Relaxed point defects in Te6Ca8As4MgCd3 (P-3m1)

Each is one defect in a periodic cell, named by the atoms that it adds and removes. Nearby atoms may have rearranged, and its site needn't be the most stable one. Unless it was free, the lattice is the bulk crystal's, which may come from another functional.

One Te vacancy (As24Ca48Cd18Mg6Te35), relaxed in r2SCAN+rVV10:
131
Lattice="-13.2809 -7.6677 0 13.2809 -7.6677 0 0 0 18.1849" pbc="T T T"
Te 0 -15.307 0.021
Te -2.205 -11.497 0.016
Te 2.205 -11.497 0.016
Te -8.85 -7.669 0.004
Te -4.403 -7.682 0.021
Te 0 -7.677 0.016
Te 4.403 -7.682 0.021
Te 8.85 -7.669 0.004
Te -6.638 -3.837 0.004
Te -2.212 -3.83 0.004
Te 2.212 -3.83 0.004
Te 6.638 -3.837 0.004
Ca 0 -12.715 1.894
Ca -2.158 -8.978 1.894
Ca 2.158 -8.978 1.894
Ca -11.068 -8.939 1.852
Ca -6.634 -8.949 1.852
Ca 6.634 -8.949 1.852
Ca 11.068 -8.939 1.852
Ca -8.852 -5.113 1.854
Ca -4.421 -5.116 1.852
Ca 0 -5.109 1.854
Ca 4.421 -5.116 1.852
Ca 8.852 -5.113 1.854
Te -2.196 -14.042 3.703
Te 2.196 -14.042 3.703
Te -4.404 -10.216 3.703
Te 4.404 -10.216 3.703
Te -6.633 -6.394 3.701
Te -2.209 -6.413 3.703
Te 2.209 -6.413 3.703
Te 6.633 -6.394 3.701
Te -4.427 -2.556 3.702
Te 4.427 -2.556 3.702
Te 0 -2.547 3.701
Ca -6.619 -11.509 5.542
Ca -2.171 -11.477 5.509
Ca 2.171 -11.477 5.509
Ca 6.619 -11.509 5.542
Ca 0 -7.717 5.509
Ca -8.858 -7.645 5.542
Ca 8.858 -7.645 5.542
Ca -2.196 -3.849 5.542
Ca 2.196 -3.849 5.542
Ca -4.43 -7.666 5.597
Ca 4.43 -7.666 5.597
Ca 0 -0.003 5.597
As 0 -12.724 7.227
As -6.681 -8.969 7.245
As -2.166 -8.973 7.227
As 2.166 -8.973 7.227
As 6.681 -8.969 7.245
As -4.427 -5.065 7.245
As 4.427 -5.065 7.245
As -2.254 -1.302 7.245
As 2.254 -1.302 7.245
As -4.413 -12.772 7.257
As 4.413 -12.772 7.257
As 0 -5.128 7.257
Cd -2.197 -14.06 8.122
Cd 2.197 -14.06 8.122
Cd -4.421 -10.208 8.122
Cd 4.421 -10.208 8.122
Cd -6.638 -6.391 8.122
Cd -2.224 -6.403 8.122
Cd 2.224 -6.403 8.122
Cd 6.638 -6.391 8.122
Cd 0 -2.553 8.122
Mg 0 -10.224 8.179
Mg -4.427 -2.556 8.184
Mg 4.427 -2.556 8.184
Mg -4.425 -12.778 9.99
Mg 4.425 -12.778 9.99
Mg 0 -5.114 9.99
Cd 0 -12.796 10.052
Cd -6.627 -8.937 10.053
Cd -2.227 -8.938 10.052
Cd 2.227 -8.938 10.052
Cd 6.627 -8.937 10.053
Cd -4.427 -5.128 10.053
Cd 4.427 -5.128 10.053
Cd -2.199 -1.27 10.053
Cd 2.199 -1.27 10.053
As -4.426 -10.272 10.934
As 4.426 -10.272 10.934
As 0 -10.224 10.904
As -11.026 -6.364 10.934
As -6.685 -6.364 10.933
As -2.171 -6.367 10.934
As 2.171 -6.367 10.934
As 6.685 -6.364 10.933
As 11.026 -6.364 10.934
As -4.427 -2.556 10.911
As 0 -2.607 10.933
As 4.427 -2.556 10.911
Ca -2.201 -11.495 12.643
Ca 2.201 -11.495 12.643
Ca -8.853 -7.683 12.643
Ca -4.427 -7.668 12.588
Ca 0 -7.682 12.643
Ca 4.427 -7.668 12.588
Ca 8.853 -7.683 12.643
Ca -6.626 -3.827 12.643
Ca -2.226 -3.825 12.643
Ca 2.226 -3.825 12.643
Ca 6.626 -3.827 12.643
Ca 0 0 12.588
Te 0 -12.788 14.485
Te -11.076 -8.939 14.485
Te -6.63 -8.942 14.485
Te -2.221 -8.942 14.485
Te 2.221 -8.942 14.485
Te 6.63 -8.942 14.485
Te 11.076 -8.939 14.485
Te -8.854 -5.112 14.492
Te -4.425 -5.123 14.485
Te 0 -5.112 14.492
Te 4.425 -5.123 14.485
Te 8.854 -5.112 14.492
Ca -2.213 -14.056 16.341
Ca 2.213 -14.056 16.341
Ca -4.425 -10.224 16.341
Ca 0 -10.224 16.329
Ca 4.425 -10.224 16.341
Ca -6.63 -6.396 16.344
Ca -2.212 -6.391 16.341
Ca 2.212 -6.391 16.341
Ca 6.63 -6.396 16.344
Ca -4.427 -2.556 16.33
Ca 4.427 -2.556 16.33
Ca 0 -2.544 16.344
